Relaxed surfaces of Hf4CN (I41md)

Miller indices refer to the conventional cell with roughly a = 7.6 Å, c = 6.6 Å. A slab's termination, or an adsorbate's site, needn't be the most stable one. Unless it was free, the lattice is the bulk crystal's, which may come from another functional.

A (101) slab with N added as an adsorbate (8 C, 32 Hf and 9 N atoms), relaxed in RPBE with the first 35 atoms held:
49
Lattice="6.3617 0 0 -2.883 12.2387 0 0 0 25.0508" pbc="T T F"
N 2.577 11.555 6.677
N 2.346 1.771 7.36
Hf 4.096 3.137 7.412
N 4.044 7.868 7.384
Hf -0.53 9.177 7.4
Hf 2.678 9.672 7.523
Hf 0.805 12.192 7.535
Hf 0.95 3.536 7.583
Hf -0.975 6.062 7.585
Hf 0.548 0.421 7.685
Hf 2.269 6.501 7.73
C 0.888 10.27 8.724
C -0.86 4.169 8.761
Hf 2.404 1.816 9.755
Hf 4.144 7.935 9.755
C 0.593 0.448 9.982
Hf 5.56 2.251 10.013
Hf 3.685 4.732 10.013
C 2.333 6.568 9.982
Hf 0.937 8.37 10.013
Hf -0.937 10.852 10.013
Hf 0.504 5.186 10.251
Hf 2.244 11.306 10.251
N 3.749 2.832 11.275
N -0.874 8.951 11.275
Hf 0.639 0.483 12.288
Hf 2.379 6.602 12.288
Hf 3.846 0.943 12.498
Hf 1.958 3.441 12.498
N 0.568 5.234 12.532
Hf -0.777 7.062 12.498
Hf 3.698 9.561 12.498
N 2.307 11.354 12.532
Hf 5.139 3.882 12.729
Hf 0.517 10.001 12.729
C 2.049 1.495 13.724
C 3.785 7.615 13.757
Hf 0.551 5.376 14.783
Hf 2.342 11.446 14.8
Hf 3.674 5.539 14.874
Hf 1.947 8.252 14.908
Hf -0.826 11.832 14.966
Hf 0.436 2.266 15.09
Hf 3.562 2.467 15.142
C 5.237 3.934 15.104
C 0.53 10.007 15.103
N 2.06 3.951 15.217
Hf -1.169 8.581 15.164
N 0.3 0.317 15.828

A (101) slab with N added as an adsorbate (8 C, 32 Hf and 9 N atoms), relaxed in RPBE with the first 35 atoms held:
49
Lattice="6.3617 0 0 -2.883 12.2387 0 0 0 25.0508" pbc="T T F"
N 2.577 11.555 6.677
N 2.346 1.771 7.36
Hf 4.096 3.137 7.412
N 4.044 7.868 7.384
Hf -0.53 9.177 7.4
Hf 2.678 9.672 7.523
Hf 0.805 12.192 7.535
Hf 0.95 3.536 7.583
Hf -0.975 6.062 7.585
Hf 0.548 0.421 7.685
Hf 2.269 6.501 7.73
C 0.888 10.27 8.724
C -0.86 4.169 8.761
Hf 2.404 1.816 9.755
Hf 4.144 7.935 9.755
C 0.593 0.448 9.982
Hf 5.56 2.251 10.013
Hf 3.685 4.732 10.013
C 2.333 6.568 9.982
Hf 0.937 8.37 10.013
Hf -0.937 10.852 10.013
Hf 0.504 5.186 10.251
Hf 2.244 11.306 10.251
N 3.749 2.832 11.275
N -0.874 8.951 11.275
Hf 0.639 0.483 12.288
Hf 2.379 6.602 12.288
Hf 3.846 0.943 12.498
Hf 1.958 3.441 12.498
N 0.568 5.234 12.532
Hf -0.777 7.062 12.498
Hf 3.698 9.561 12.498
N 2.307 11.354 12.532
Hf 5.139 3.882 12.729
Hf 0.517 10.001 12.729
C 2.069 1.443 13.759
C 3.808 7.56 13.76
Hf 0.545 5.364 14.791
Hf 2.289 11.484 14.784
Hf 3.66 5.523 14.87
Hf -0.958 11.641 14.866
Hf 0.397 2.289 15.009
Hf 2.142 8.412 15.012
C 5.217 3.925 15.088
C 0.597 10.043 15.094
Hf 3.529 2.433 15.171
N 2.021 3.927 15.207
Hf -1.087 8.549 15.171
N 3.763 10.043 15.202

A (101) slab with S added as an adsorbate (8 C, 32 Hf, 8 N and 1 S atoms), relaxed in RPBE with the first 25 atoms held:
49
Lattice="6.3617 0 0 -2.883 12.2387 0 0 0 25.0508" pbc="T T F"
N 2.577 11.555 6.677
N 2.346 1.771 7.36
Hf 4.096 3.137 7.412
N 4.044 7.868 7.384
Hf -0.53 9.177 7.4
Hf 2.678 9.672 7.523
Hf 0.805 12.192 7.535
Hf 0.95 3.536 7.583
Hf -0.975 6.062 7.585
Hf 0.548 0.421 7.685
Hf 2.269 6.501 7.73
C 0.888 10.27 8.724
C -0.86 4.169 8.761
Hf 2.404 1.816 9.755
Hf 4.144 7.935 9.755
C 0.593 0.448 9.982
Hf 5.56 2.251 10.013
Hf 3.685 4.732 10.013
C 2.333 6.568 9.982
Hf 0.937 8.37 10.013
Hf -0.937 10.852 10.013
Hf 0.504 5.186 10.251
Hf 2.244 11.306 10.251
N 3.749 2.832 11.275
N -0.874 8.951 11.275
Hf 0.649 0.484 12.248
Hf 2.372 6.603 12.312
Hf 1.941 3.426 12.512
N 0.585 5.245 12.545
Hf -0.792 7.052 12.504
N 2.323 11.372 12.549
Hf 3.848 0.943 12.552
Hf 3.713 9.569 12.559
Hf 5.103 3.871 12.703
Hf 0.526 9.981 12.717
C 3.796 7.634 13.719
C 2.003 1.539 13.761
Hf 0.618 5.273 14.736
Hf 2.363 11.41 14.793
Hf -0.804 11.832 14.938
Hf 0.191 2.096 14.96
Hf 3.857 5.752 15.01
Hf 1.98 8.274 15.005
Hf 3.402 2.643 15.149
C 5.184 3.939 15.073
C 0.561 10.002 15.109
Hf -1.165 8.592 15.213
N 0.339 0.226 15.86
S 3.557 7.523 16.901

A (101) slab with S added as an adsorbate (8 C, 32 Hf, 8 N and 1 S atoms), relaxed in RPBE with the first 25 atoms held:
49
Lattice="6.3617 0 0 -2.883 12.2387 0 0 0 25.0508" pbc="T T F"
N 2.577 11.555 6.677
N 2.346 1.771 7.36
Hf 4.096 3.137 7.412
N 4.044 7.868 7.384
Hf -0.53 9.177 7.4
Hf 2.678 9.672 7.523
Hf 0.805 12.192 7.535
Hf 0.95 3.536 7.583
Hf -0.975 6.062 7.585
Hf 0.548 0.421 7.685
Hf 2.269 6.501 7.73
C 0.888 10.27 8.724
C -0.86 4.169 8.761
Hf 2.404 1.816 9.755
Hf 4.144 7.935 9.755
C 0.593 0.448 9.982
Hf 5.56 2.251 10.013
Hf 3.685 4.732 10.013
C 2.333 6.568 9.982
Hf 0.937 8.37 10.013
Hf -0.937 10.852 10.013
Hf 0.504 5.186 10.251
Hf 2.244 11.306 10.251
N 3.749 2.832 11.275
N -0.874 8.951 11.275
Hf 0.609 0.533 12.27
Hf 2.373 6.599 12.304
Hf 3.804 0.9 12.484
Hf 1.992 3.445 12.492
Hf -0.799 7.044 12.493
N 0.576 5.237 12.552
Hf 3.71 9.571 12.581
N 2.312 11.375 12.551
Hf 5.149 3.84 12.707
Hf 0.529 9.955 12.727
C 2.013 1.564 13.771
C 3.793 7.599 13.76
Hf 0.567 5.376 14.797
Hf 2.324 11.459 14.811
Hf 1.982 8.27 14.931
Hf -0.839 11.791 14.914
C 5.247 3.917 15.017
Hf 3.791 5.643 14.974
Hf 3.571 2.487 15.118
C 0.546 10.002 15.142
Hf 0.381 2.186 15.163
Hf -1.135 8.551 15.176
N 0.326 0.245 15.873
S 2.018 3.966 16.439

A (101) slab with S added as an adsorbate (8 C, 32 Hf, 8 N and 1 S atoms), relaxed in RPBE with the first 25 atoms held:
49
Lattice="6.3617 0 0 -2.883 12.2387 0 0 0 25.0508" pbc="T T F"
N 0.33 0.241 6.686
Hf 3.418 2.633 7.401
Hf -1.201 8.642 7.399
C 0.546 10.013 7.427
C 5.201 3.935 7.458
Hf 0.218 2.111 7.578
Hf 3.84 5.74 7.629
Hf 1.934 8.244 7.636
Hf -0.797 11.846 7.594
Hf 0.626 5.3 7.781
Hf 2.375 11.398 7.753
C 2.027 1.549 8.796
C 3.783 7.641 8.834
Hf 5.139 3.882 9.822
Hf 0.517 10.001 9.822
N 0.568 5.234 10.019
N 2.307 11.354 10.019
Hf 3.846 0.943 10.052
Hf 1.958 3.441 10.052
Hf -0.777 7.062 10.052
Hf 3.698 9.561 10.052
Hf 0.639 0.483 10.262
Hf 2.379 6.602 10.262
N 3.749 2.832 11.275
N -0.874 8.951 11.275
Hf 0.521 5.178 12.313
Hf 2.269 11.258 12.283
Hf 3.719 4.761 12.524
Hf 0.897 8.368 12.534
Hf -0.904 10.9 12.524
C 0.575 0.43 12.599
Hf 5.537 2.239 12.62
C 2.319 6.57 12.593
Hf 2.382 1.878 12.784
Hf 4.13 7.973 12.771
C -0.863 4.209 13.828
C 0.89 10.26 13.842
Hf 0.583 0.36 14.879
Hf 2.36 6.427 14.856
Hf 3.724 0.024 14.956
Hf 0.898 3.498 14.999
Hf -0.896 6.142 15.007
N 4.02 7.893 15.076
Hf -0.664 9.3 15.146
N 2.336 1.789 15.204
Hf 4.038 3.234 15.163
Hf 2.543 9.631 15.179
N 2.554 11.56 15.89
S 0.904 7.855 16.489

A (101) slab with OH added as an adsorbate (8 C, 1 H, 32 Hf, 8 N and 1 O atoms), relaxed in RPBE with the first 25 atoms held:
50
Lattice="6.3617 0 0 -2.883 12.2387 0 0 0 25.0508" pbc="T T F"
N 2.577 11.555 6.677
N 2.346 1.771 7.36
Hf 4.096 3.137 7.412
N 4.044 7.868 7.384
Hf -0.53 9.177 7.4
Hf 2.678 9.672 7.523
Hf 0.805 12.192 7.535
Hf 0.95 3.536 7.583
Hf -0.975 6.062 7.585
Hf 0.548 0.421 7.685
Hf 2.269 6.501 7.73
C 0.888 10.27 8.724
C -0.86 4.169 8.761
Hf 2.404 1.816 9.755
Hf 4.144 7.935 9.755
C 0.593 0.448 9.982
Hf 5.56 2.251 10.013
Hf 3.685 4.732 10.013
C 2.333 6.568 9.982
Hf 0.937 8.37 10.013
Hf -0.937 10.852 10.013
Hf 0.504 5.186 10.251
Hf 2.244 11.306 10.251
N 3.749 2.832 11.275
N -0.874 8.951 11.275
Hf 0.646 0.487 12.248
Hf 2.373 6.604 12.309
Hf 1.944 3.428 12.517
N 0.584 5.242 12.543
Hf -0.79 7.05 12.505
N 2.321 11.372 12.549
Hf 3.845 0.943 12.553
Hf 3.722 9.573 12.577
Hf 5.108 3.873 12.703
Hf 0.531 9.974 12.716
C 3.795 7.631 13.716
C 1.999 1.533 13.765
Hf 0.611 5.292 14.747
Hf 2.359 11.41 14.796
Hf -0.821 11.819 14.932
Hf 0.185 2.095 14.965
Hf 3.855 5.747 14.977
Hf 1.987 8.262 14.993
C 5.174 3.944 15.078
C 0.572 9.99 15.111
Hf 3.388 2.65 15.154
Hf -1.121 8.586 15.182
N 0.332 0.228 15.872
O 3.635 7.562 16.436
H 3.54 7.456 17.396

A (101) slab with OH added as an adsorbate (8 C, 1 H, 32 Hf, 8 N and 1 O atoms), relaxed in RPBE with the first 25 atoms held:
50
Lattice="6.3617 0 0 -2.883 12.2387 0 0 0 25.0508" pbc="T T F"
N 0.33 0.241 6.686
Hf 3.418 2.633 7.401
Hf -1.201 8.642 7.399
C 0.546 10.013 7.427
C 5.201 3.935 7.458
Hf 0.218 2.111 7.578
Hf 3.84 5.74 7.629
Hf 1.934 8.244 7.636
Hf -0.797 11.846 7.594
Hf 0.626 5.3 7.781
Hf 2.375 11.398 7.753
C 2.027 1.549 8.796
C 3.783 7.641 8.834
Hf 5.139 3.882 9.822
Hf 0.517 10.001 9.822
N 0.568 5.234 10.019
N 2.307 11.354 10.019
Hf 3.846 0.943 10.052
Hf 1.958 3.441 10.052
Hf -0.777 7.062 10.052
Hf 3.698 9.561 10.052
Hf 0.639 0.483 10.262
Hf 2.379 6.602 10.262
N 3.749 2.832 11.275
N -0.874 8.951 11.275
Hf 0.509 5.177 12.334
Hf 2.234 11.297 12.26
C 0.571 0.419 12.596
Hf 5.53 2.228 12.633
Hf 3.697 4.749 12.551
C 2.31 6.562 12.576
Hf 0.955 8.382 12.555
Hf -0.936 10.855 12.584
Hf 2.38 1.849 12.764
Hf 4.172 7.941 12.764
C -0.879 4.174 13.786
C 0.914 10.288 13.832
Hf 2.28 6.506 14.794
Hf 0.574 0.402 14.865
Hf 0.893 3.52 15.049
Hf -0.995 6.062 15.017
Hf 2.71 9.686 15.016
Hf 0.842 12.226 14.976
N 4.077 7.86 15.141
N 2.331 1.808 15.154
Hf 4.006 3.187 15.2
Hf -0.5 9.17 15.154
N 2.579 11.563 15.88
O -0.755 4.249 16.456
H -0.67 4.344 17.418

A (211) slab (8 C, 32 Hf and 8 N atoms), relaxed in r2SCAN with the first 18 atoms held:
48
Lattice="6.2972 0 0 -1.1195 9.9896 0 0 0 26.9561" pbc="T T F"
Hf 4.073 7.305 11.484
Hf 1.918 2.086 11.627
N 0.858 9.822 11.773
Hf 0.955 7.6 11.888
Hf 5.066 2.359 12.056
C 0.583 3.682 12.503
Hf 2.378 4.968 12.983
Hf -0.913 9.746 13.121
C -0.84 7.492 13.257
Hf 5.495 5.209 13.422
Hf 3.355 0.02 13.534
N 5.126 1.273 14.036
Hf 0.621 2.567 14.501
Hf 3.643 7.337 14.644
N 3.703 5.083 14.79
Hf 3.8 2.861 14.905
Hf 0.495 7.61 15.073
C 2.309 8.933 15.52
Hf 4.034 9.64 7.637
N 0.49 0.781 8.125
Hf 2.432 1.606 8.455
Hf 5.211 6.577 8.571
Hf 5.538 2.403 8.942
N 5.315 4.525 8.895
Hf 2.177 7.217 9.118
C 4.062 8.398 9.394
Hf -0.358 9.578 9.958
Hf 3.593 4.465 10.13
C 3.73 2.217 10.176
Hf 0.481 4.779 10.526
Hf 2.707 9.926 10.499
N 2.244 6.034 10.99
Hf 5.231 0.207 15.965
Hf 1.91 4.984 16.111
C 1.983 2.721 16.327
Hf 5.05 5.302 16.539
Hf 2.114 0.465 16.609
N 0.587 6.524 17.065
Hf 2.412 7.761 17.455
Hf 0.123 2.615 17.606
N 0.132 0.406 17.877
Hf -0.726 8.157 17.903
Hf 3.317 3.124 18.087
C 5.158 4.225 18.604
Hf 0.669 5.413 18.908
Hf 4.66 0.189 18.974
C 3.79 8.1 19.183
Hf 3.962 5.97 19.444

A (112) slab (8 C, 32 Hf and 8 N atoms), relaxed in r2SCAN with the first 24 atoms held:
48
Lattice="6.2972 0 0 0 10.7306 0 0 0 25.1291" pbc="T T F"
Hf 5.676 3.769 10.34
Hf 2.497 4.269 10.309
Hf 5.646 9.144 10.309
Hf 2.528 9.644 10.34
C 4.292 5.365 11.135
C 1.143 8.048 11.135
N 4.32 0 11.182
N 1.172 2.683 11.182
Hf 6.091 1.096 11.97
Hf 2.943 1.586 11.97
Hf 6.106 6.452 12.011
Hf 2.957 6.961 12.011
Hf 1.074 3.779 13.118
Hf 4.254 4.279 13.149
Hf 1.105 9.135 13.149
Hf 4.223 9.634 13.118
C 6.018 0 13.944
C 2.869 2.683 13.944
N 6.046 5.365 13.991
N 2.898 8.048 13.991
Hf 1.534 1.087 14.82
Hf 4.683 1.596 14.82
Hf 1.52 6.462 14.779
Hf 4.669 6.952 14.779
Hf 3.876 3.738 7.714
Hf 0.704 4.335 7.747
Hf 3.853 9.078 7.747
Hf 0.727 9.675 7.714
C 2.579 0.039 8.236
C 5.727 2.644 8.236
N 2.607 5.39 8.318
N 5.755 8.023 8.318
Hf 4.468 6.372 9.101
Hf 1.32 7.041 9.101
Hf 4.456 1.002 9.154
Hf 1.307 1.68 9.154
Hf 2.748 3.673 16.015
Hf 5.848 4.351 15.98
Hf 2.699 9.062 15.98
Hf 5.897 9.74 16.015
C 1.421 5.31 16.833
C 4.569 8.103 16.833
N 4.621 2.686 16.866
N 1.472 10.727 16.866
Hf 3.367 1.033 17.385
Hf 0.218 1.649 17.385
Hf 3.28 6.407 17.395
Hf 0.131 7.006 17.395

A (210) slab (14 C, 56 Hf and 14 N atoms), relaxed in r2SCAN with the first 32 atoms held:
84
Lattice="6.5934 0 0 0 16.9665 0 0 0 26.8766" pbc="T T F"
Hf 1.609 11.183 11.203
Hf 4.949 11.189 11.215
Hf 3.3 13.895 11.581
Hf 6.554 13.883 11.587
Hf 0.004 4.768 11.903
Hf 3.257 4.78 11.897
Hf 1.652 7.474 12.268
Hf 4.906 7.48 12.28
N 1.659 3.393 12.59
C 4.901 3.393 12.59
N 0.01 11.877 12.59
C 3.253 11.877 12.59
Hf 1.652 16.279 12.912
Hf 4.906 16.273 12.9
Hf 0.004 2.019 13.277
Hf 3.257 2.006 13.283
Hf 3.3 9.858 13.599
Hf 6.554 9.87 13.593
Hf 1.609 12.57 13.977
Hf 4.949 12.564 13.965
N 3.307 0 14.287
C 6.549 0 14.287
C 1.604 8.483 14.287
N 4.955 8.483 14.287
Hf 1.609 4.397 14.596
Hf 4.949 4.403 14.609
Hf 3.3 7.109 14.974
Hf 6.554 7.096 14.98
Hf 0.004 14.948 15.296
Hf 3.257 14.96 15.29
Hf 1.652 0.687 15.661
Hf 4.906 0.693 15.673
Hf 1.636 1.006 7.926
N 3.304 13.635 7.94
Hf 4.952 0.98 7.977
Hf 0.096 3.66 8.39
Hf 3.196 3.652 8.353
Hf 3.252 11.722 8.646
Hf 6.587 11.724 8.714
Hf 1.662 14.544 8.753
Hf 4.905 14.549 8.765
C 4.93 10.334 9.03
N 1.614 10.348 9.062
N 0.02 1.648 9.247
C 3.269 1.66 9.241
Hf 4.916 6.152 9.519
Hf 1.646 6.313 9.498
Hf 3.274 8.93 9.848
C 1.649 4.271 9.897
Hf 6.576 8.932 9.853
Hf 3.32 16.658 10.292
Hf 6.555 16.658 10.271
Hf 4.957 2.361 10.623
Hf 1.623 2.254 10.676
N 3.302 6.842 10.864
C 6.554 6.847 10.855
C 1.616 15.229 10.897
N 4.957 15.234 10.903
C 3.259 5.109 16.045
N 6.583 5.111 16.023
N 1.661 13.598 15.973
C 4.91 13.599 15.978
Hf 4.906 9.43 16.324
Hf 1.658 9.489 16.285
Hf 0.018 12.212 16.642
Hf 3.26 12.19 16.646
Hf 3.304 3.073 16.971
Hf 6.533 3.079 17.013
C 3.289 16.11 17.089
Hf 4.947 5.934 17.27
Hf 1.596 5.9 17.355
N 3.316 10.219 17.695
C 6.555 10.197 17.691
N 4.948 1.73 17.806
C 1.601 1.754 17.834
Hf 1.721 14.63 17.908
Hf 4.878 14.606 17.921
Hf 6.57 0.355 18.32
Hf 3.282 0.552 18.585
Hf 0.019 8.257 18.849
Hf 3.242 8.275 18.829
Hf 1.641 10.947 18.906
Hf 4.933 10.883 18.977
N 1.659 7.082 19.061

A (312) slab (12 C, 48 Hf and 12 N atoms), relaxed in r2SCAN with the first 24 atoms held:
72
Lattice="6.2972 0 0 0.6064 15.5364 0 0 0 25.8759" pbc="T T F"
Hf 3.643 2.834 11.402
Hf 0.812 10.639 11.38
Hf 3.961 10.978 11.734
Hf 0.495 3.186 11.77
N 3.703 0.652 11.983
C 2.309 4.57 11.951
C 0.886 8.454 11.951
N 5.732 12.305 11.983
Hf 4.103 5.925 12.173
Hf 1.227 13.664 12.188
Hf 4.407 14.031 12.527
Hf 0.924 6.247 12.556
Hf 1.932 0.84 13.32
Hf 5.369 8.571 13.342
Hf 5.08 1.178 13.674
Hf 2.221 8.923 13.71
N 0.554 2.505 13.923
N 5.429 6.389 13.923
C 4.035 10.307 13.891
C 2.612 14.191 13.891
Hf 2.347 3.864 14.128
Hf 5.829 11.662 14.113
Hf 5.526 4.232 14.467
Hf 2.65 11.984 14.496
Hf 0.694 6.7 7.617
Hf 4.121 14.542 7.599
N 2.246 0.891 8.045
Hf 3.959 7.369 7.99
C 5.783 8.621 8.019
Hf 1.11 15.203 7.951
C 4.236 12.523 8.184
N 0.772 4.719 8.265
Hf 4.094 2.015 8.394
Hf 1.286 9.799 8.358
Hf 0.984 2.618 8.694
Hf 4.444 10.326 8.738
Hf 5.361 4.909 9.494
Hf 2.521 12.64 9.544
Hf 2.252 5.247 9.788
Hf 5.667 12.98 9.826
C 5.471 2.72 9.974
N 3.984 6.597 10.032
N 2.617 10.459 10.02
C 1.152 14.371 9.968
Hf 2.393 0.196 10.27
Hf 5.834 7.929 10.277
Hf 5.505 0.531 10.623
Hf 2.698 8.322 10.598
Hf 3.648 6.555 15.256
Hf 0.778 14.285 15.265
Hf 0.485 6.91 15.59
Hf 3.915 14.655 15.61
C 5.178 0.491 15.865
C 3.705 4.385 15.865
N 2.314 8.227 15.88
N 0.839 12.128 15.89
Hf 0.646 1.86 16.039
Hf 4.067 9.615 16.083
Hf 0.963 9.965 16.347
Hf 3.787 2.178 16.354
Hf 5.324 12.29 17.134
Hf 1.87 4.457 17.164
Hf 5.043 5.052 17.518
Hf 2.198 12.84 17.484
N 2.068 2.305 17.643
C 5.544 10.147 17.653
C 0.586 6.21 17.825
N 4.011 13.978 17.85
Hf 2.371 7.458 17.899
Hf 5.798 15.195 17.91
Hf 2.179 0.364 18.251
Hf 5.635 8.095 18.27

A (210) slab (14 C, 56 Hf and 14 N atoms), relaxed in r2SCAN with the first 30 atoms held:
84
Lattice="6.5934 0 0 0 16.9665 0 0 0 26.5667" pbc="T T F"
Hf 1.609 11.183 11.203
Hf 4.949 11.189 11.215
Hf 3.3 13.895 11.581
Hf 6.554 13.883 11.587
Hf 0.004 4.768 11.903
Hf 3.257 4.78 11.897
Hf 1.652 7.474 12.268
Hf 4.906 7.48 12.28
N 1.659 3.393 12.59
C 4.901 3.393 12.59
N 0.01 11.877 12.59
C 3.253 11.877 12.59
Hf 1.652 16.279 12.912
Hf 4.906 16.273 12.9
Hf 0.004 2.019 13.277
Hf 3.257 2.006 13.283
Hf 3.3 9.858 13.599
Hf 6.554 9.87 13.593
Hf 1.609 12.57 13.977
Hf 4.949 12.564 13.965
N 3.307 0 14.287
C 6.549 0 14.287
C 1.604 8.483 14.287
N 4.955 8.483 14.287
Hf 1.609 4.397 14.596
Hf 4.949 4.403 14.609
Hf 3.3 7.109 14.974
Hf 6.554 7.096 14.98
Hf 0.004 14.948 15.296
Hf 3.257 14.96 15.29
N 4.935 4.815 7.833
Hf 3.329 3.573 7.867
Hf 6.516 3.565 7.94
C 1.619 4.721 7.869
Hf 1.622 0.772 7.963
Hf 4.936 0.807 7.963
Hf 3.28 11.335 8.331
Hf 6.573 11.286 8.281
Hf 1.619 14.049 9.023
Hf 4.945 14.013 9.027
N 0.019 1.616 9.106
C 3.251 1.643 9.092
C 4.904 10.042 9.053
N 1.652 10.077 9.09
Hf 4.899 5.94 9.526
Hf 1.65 5.93 9.595
N 3.275 12.748 9.778
C 6.579 12.669 9.817
Hf 0.013 8.789 9.943
Hf 3.241 8.77 9.919
Hf 3.306 16.624 10.239
Hf 6.555 16.618 10.236
Hf 1.613 2.445 10.528
Hf 4.953 2.387 10.552
C 6.539 6.756 10.84
N 3.31 6.749 10.871
C 1.62 15.222 10.885
N 4.943 15.213 10.877
Hf 4.908 0.743 15.625
Hf 1.651 0.75 15.627
C 4.911 13.584 15.949
N 1.65 13.58 15.955
N 0.003 5.093 16.051
C 3.258 5.089 16.068
Hf 1.655 9.406 16.325
Hf 4.903 9.405 16.319
Hf 3.26 12.142 16.626
Hf 0.004 12.15 16.613
Hf 3.304 3.019 17.041
Hf 6.549 3.031 17.046
Hf 1.612 5.915 17.319
Hf 4.943 5.918 17.305
N 3.293 10.17 17.684
C 6.562 10.165 17.683
C 1.611 1.605 17.806
N 4.946 1.584 17.767
Hf 1.644 14.324 17.986
Hf 4.915 14.348 17.99
Hf 3.291 0.188 18.149
Hf 6.558 0.191 18.166
Hf 3.29 8.275 18.803
Hf 6.559 8.268 18.805
Hf 1.639 10.858 18.95
Hf 4.918 10.838 18.977

A (314) slab (16 C, 64 Hf and 16 N atoms), relaxed in r2SCAN with the first 36 atoms held:
96
Lattice="6.2972 0 0 2.8454 22.1842 0 0 0 25.7621" pbc="T T F"
N 1.172 0.815 10.941
C 5.714 11.919 10.897
Hf 4.38 10.153 11.34
Hf 8.937 21.265 11.302
Hf 5.788 21.739 11.426
Hf 7.528 10.645 11.469
C 4.292 3.422 11.576
N 2.594 14.502 11.621
Hf 5.646 7.287 11.733
Hf 3.95 18.362 11.761
Hf 2.528 7.762 11.89
Hf 7.068 18.853 11.857
C 1.143 6.017 12.255
N 5.743 17.097 12.3
Hf 6.106 4.251 12.699
Hf 4.365 15.363 12.661
Hf 2.957 4.744 12.827
Hf 7.514 15.837 12.785
C 2.566 19.704 12.935
N 4.32 8.6 12.979
Hf 1.074 1.385 13.092
Hf 5.676 12.46 13.12
Hf 4.254 1.86 13.249
Hf 2.497 12.951 13.216
C 2.869 0.115 13.614
N 7.469 11.196 13.659
Hf 6.091 9.461 14.019
Hf 2.943 9.935 14.143
Hf 4.38 20.534 14.057
Hf 7.528 21.026 14.186
N 6.046 2.699 14.338
C 4.292 13.803 14.293
Hf 1.105 6.558 14.479
Hf 5.646 17.668 14.451
Hf 4.223 7.049 14.575
Hf 2.528 18.143 14.608
Hf 3.795 2.723 7.855
Hf 2.083 13.778 7.882
C 5.507 21.195 7.924
N 7.212 10.121 7.968
Hf 5.232 14.365 8.009
C 5.645 1.567 8.067
Hf 0.626 3.3 8.052
N 3.94 12.613 8.122
Hf 2.696 10.839 8.632
Hf 1.226 0.357 8.704
Hf 5.785 11.429 8.665
Hf 7.3 21.948 8.709
C 7.093 15.271 8.791
N 2.558 4.166 8.876
Hf 3.953 7.951 9.197
Hf 7.065 8.492 9.196
Hf 8.504 19.032 9.155
Hf 5.339 19.571 9.271
N 5.731 6.719 9.527
C 3.966 17.789 9.452
Hf 4.415 4.928 9.874
Hf 2.682 15.99 9.908
Hf 1.278 5.535 10.039
Hf 5.84 16.611 10.096
C 2.556 9.305 10.222
N 7.152 20.388 10.276
Hf 5.622 2.062 10.433
Hf 3.863 13.173 10.398
Hf 2.437 2.579 10.527
Hf 7.046 13.663 10.547
C 7.431 16.424 14.945
N 2.875 5.314 15
Hf 1.564 3.551 15.358
Hf 6.188 14.627 15.357
Hf 4.711 4.054 15.479
Hf 3.038 15.177 15.495
C 6.012 7.912 15.621
N 4.311 19.003 15.658
Hf 2.796 0.587 15.842
Hf 7.317 11.712 15.821
Hf 5.902 1.195 16.009
Hf 4.229 12.307 16.032
C 2.879 10.539 16.414
N 7.474 21.567 16.461
Hf 6.116 19.831 16.636
Hf 1.541 8.742 16.652
Hf 2.964 20.325 16.725
Hf 4.659 9.234 16.756
C 1.46 1.957 17.062
Hf 2.796 5.799 17.148
N 6.088 13.088 17.102
Hf 7.352 16.899 17.126
Hf 5.904 6.383 17.221
Hf 4.131 17.482 17.209
C 4.614 4.624 17.767
N 2.925 15.733 17.79
Hf 3.302 2.869 17.898
Hf 7.954 14.022 17.863
Hf 4.834 14.576 18.002
Hf 6.487 3.487 18.054
